Relaxed surfaces of InGaTeO6 (P312)

Miller indices refer to the conventional cell with roughly a = 5.1 Å, c = 4.6 Å. A slab's termination, or an adsorbate's site, needn't be the most stable one. Unless it was free, the lattice is the bulk crystal's, which may come from another functional.

A (0001) slab (6 Ga, 6 In, 36 O and 6 Te atoms), relaxed in r2SCAN:
54
Lattice="5.0776 0 0 0 8.7947 0 0 0 28.1523" pbc="T T F"
O 3.051 0.047 8.262
O 0.974 1.693 8.276
O 3.577 6.087 8.346
O 1.018 7.043 8.253
O 3.474 2.749 8.378
O 0.727 4.379 8.408
In 5.052 8.743 8.423
Te 2.529 1.557 9.411
Ga 5.048 2.994 9.387
Te 0.019 5.77 9.367
Ga 2.565 7.242 9.417
O 1.67 0.046 10.336
O 4.205 1.387 10.403
O 4.331 7.386 10.353
O 1.599 5.972 10.525
O 1.634 2.794 10.554
O 4.318 4.447 10.563
In 2.513 4.417 11.731
In 0.02 8.781 11.84
O 3.249 0.029 13.006
O 0.93 1.55 13.021
O 3.413 2.81 13
O 0.734 4.432 13.026
O 3.477 5.97 13.011
O 0.892 7.21 13.033
Te 2.541 1.468 14.076
Ga 5.069 2.934 14.054
Te 5.076 5.865 14.076
Ga 2.548 7.331 14.099
O 1.804 0.035 15.126
O 4.139 1.573 15.141
O 1.647 2.813 15.119
O 4.368 4.426 15.147
O 1.609 5.947 15.132
O 4.204 7.207 15.153
In 2.519 4.383 16.313
In 0.025 0.02 16.421
O 3.298 0.05 17.589
O 0.94 1.574 17.627
O 0.905 7.192 17.598
O 3.411 5.784 17.75
O 3.285 2.988 17.799
O 0.869 4.443 17.816
Ga 5.052 2.845 18.735
Te 0.009 5.954 18.741
Te 2.52 1.373 18.785
Ga 2.569 7.391 18.765
In 2.565 4.345 19.729
O 1.812 8.776 19.745
O 4.04 1.69 19.807
O 4.142 7.146 19.774
O 1.521 2.645 19.899
O 4.565 4.445 19.89
O 1.565 6.091 19.876

A (0001) slab (3 Ga, 3 In, 18 O and 3 Te atoms), relaxed in r2SCAN with the first 9 atoms held:
27
Lattice="5.0776 0 0 -2.5388 4.3973 0 0 0 26.9068" pbc="T T F"
O 3.269 0.03 11.774
O 0.93 1.552 11.774
O 3.417 2.816 11.774
Te 2.539 1.466 12.831
Ga 0 2.932 12.831
O 1.809 0.03 13.887
O 4.147 1.552 13.887
O 1.66 2.816 13.887
In 0 0 15.133
O 3.229 0.033 7.157
O 0.953 1.584 7.157
O 3.434 2.779 7.157
Ga 0 2.932 8.126
Te 2.539 1.466 8.173
O 1.802 0.033 9.285
O 4.148 1.545 9.285
O 1.666 2.82 9.285
In 0 0 10.46
O 3.302 0.03 16.458
O 0.914 1.523 16.458
O 3.401 2.845 16.458
Te 2.539 1.466 17.482
Ga 0 2.932 17.476
O 1.891 0.026 18.598
O 4.11 1.624 18.598
O 1.616 2.747 18.598
In 0 0 19.707

A (10-11) slab (4 Ga, 4 In, 24 O and 4 Te atoms), relaxed in r2SCAN with the first 15 atoms held:
36
Lattice="5.0776 0 0 2.5388 6.3667 0 0 0 26.2535" pbc="T T F"
Ga 2.539 3.982 10.996
O 3.469 2.265 11.264
In 2.539 0.292 11.526
O 4.199 4.666 11.809
Te 5.078 2.969 12.056
O 0.73 1.214 12.365
O 1.608 3.793 12.724
O 3.417 0.101 13.53
O 4.348 2.742 13.824
Ga 5.078 0.945 14.176
O 3.469 5.594 14.444
In 2.539 3.622 14.706
O 1.66 1.629 14.989
Te 5.078 6.299 15.236
O 5.807 4.543 15.545
O 3.517 6.135 7.21
O 1.665 2.478 7.431
Ga 2.373 0.867 7.949
O 5.958 5.33 8.009
In 5.151 3.332 8.403
O 4.138 1.343 8.499
Te 2.504 5.969 8.775
O 3.267 4.196 9.166
O 1.515 0.462 9.639
O 5.97 3.115 10.389
O 6.842 5.746 10.585
O 4.146 0.765 15.897
O 3.506 3.421 16.671
O 4.382 6.11 17.037
Ga 5.175 4.343 17.451
In 5.052 0.58 17.793
O 6.07 2.539 17.855
O 6.815 4.955 18.262
Te 2.745 3.202 18.377
O 3.417 1.505 18.819
O 4.159 4.2 19.098

A (10-10) slab (3 Ga, 3 In, 18 O and 3 Te atoms), relaxed in r2SCAN with the first 9 atoms held:
27
Lattice="4.6041 0 0 0 5.0776 0 0 0 26.0662" pbc="T T F"
Ga 2.302 0 11.567
O 1.246 1.66 11.683
O 3.359 3.417 11.683
O 3.359 0.93 12.947
O 1.246 4.147 12.947
Te 2.302 2.539 13.033
In 0 0 14.499
O 1.246 1.809 14.469
O 3.359 3.269 14.469
O 3.206 0.994 7.207
O 1.398 4.084 7.207
Ga 2.302 2.539 7.458
Te 2.302 0 8.589
O 1.133 1.552 8.59
O 3.471 3.526 8.59
O 3.323 0.761 10.054
In 0 2.539 10.148
O 1.281 4.317 10.054
Ga 2.302 2.539 15.932
O 3.35 0.879 16.115
O 1.254 4.198 16.115
O 1.246 1.569 17.274
O 3.358 3.509 17.274
Te 2.302 0 17.542
In 0 2.539 18.547
O 3.341 0.884 18.899
O 1.263 4.194 18.899

A (11-22) slab (6 Ga, 6 In, 36 O and 6 Te atoms), relaxed in r2SCAN:
54
Lattice="6.8542 0 0 0 8.7947 0 0 0 25.4126" pbc="T T F"
O 6.288 8.785 7.244
O 1.69 7.236 8.041
O 1.52 1.592 8.105
Te 6.583 1.316 8.516
Ga 6.803 7.346 8.486
In 2.99 8.73 8.487
O 4.614 1.549 8.623
O 4.65 7.225 8.675
O 4.238 4.439 8.82
O 6.531 2.926 9.566
O 6.546 5.83 9.624
O 6.692 0.014 9.874
Ga 4.545 2.97 9.965
Te 4.584 5.849 9.989
In 1.163 4.412 10.269
O 2.673 5.955 10.433
O 2.62 2.835 10.45
O 2.578 0.048 10.598
O 4.833 4.437 11.332
O 4.695 7.174 11.431
O 4.641 1.608 11.466
Te 2.753 1.499 11.833
Ga 2.768 7.317 11.819
In 6.105 0.007 11.968
O 0.848 1.573 12.16
O 0.802 7.226 12.197
O 0.651 4.436 12.329
O 2.985 0.039 13.084
O 2.833 2.829 13.216
O 2.788 5.971 13.253
In 4.385 4.405 13.444
Ga 0.868 2.919 13.594
Te 0.883 5.896 13.58
O 5.849 6.005 13.946
O 5.795 2.777 13.981
O 5.657 0.04 14.08
O 1.058 4.445 14.815
O 0.963 1.558 14.98
O 1.016 7.233 14.963
In 2.473 0.015 15.143
Te 5.906 1.452 15.423
Ga 5.945 7.367 15.448
O 3.798 4.412 15.539
O 3.944 1.433 15.789
O 3.959 7.323 15.847
O 6.252 0.041 16.593
O 5.84 2.827 16.738
O 5.876 5.946 16.79
Ga 3.687 2.949 16.927
In 0.646 4.332 16.926
Te 3.907 5.713 16.897
O 2.116 5.989 17.308
O 1.945 2.839 17.371
O 4.202 4.387 18.168
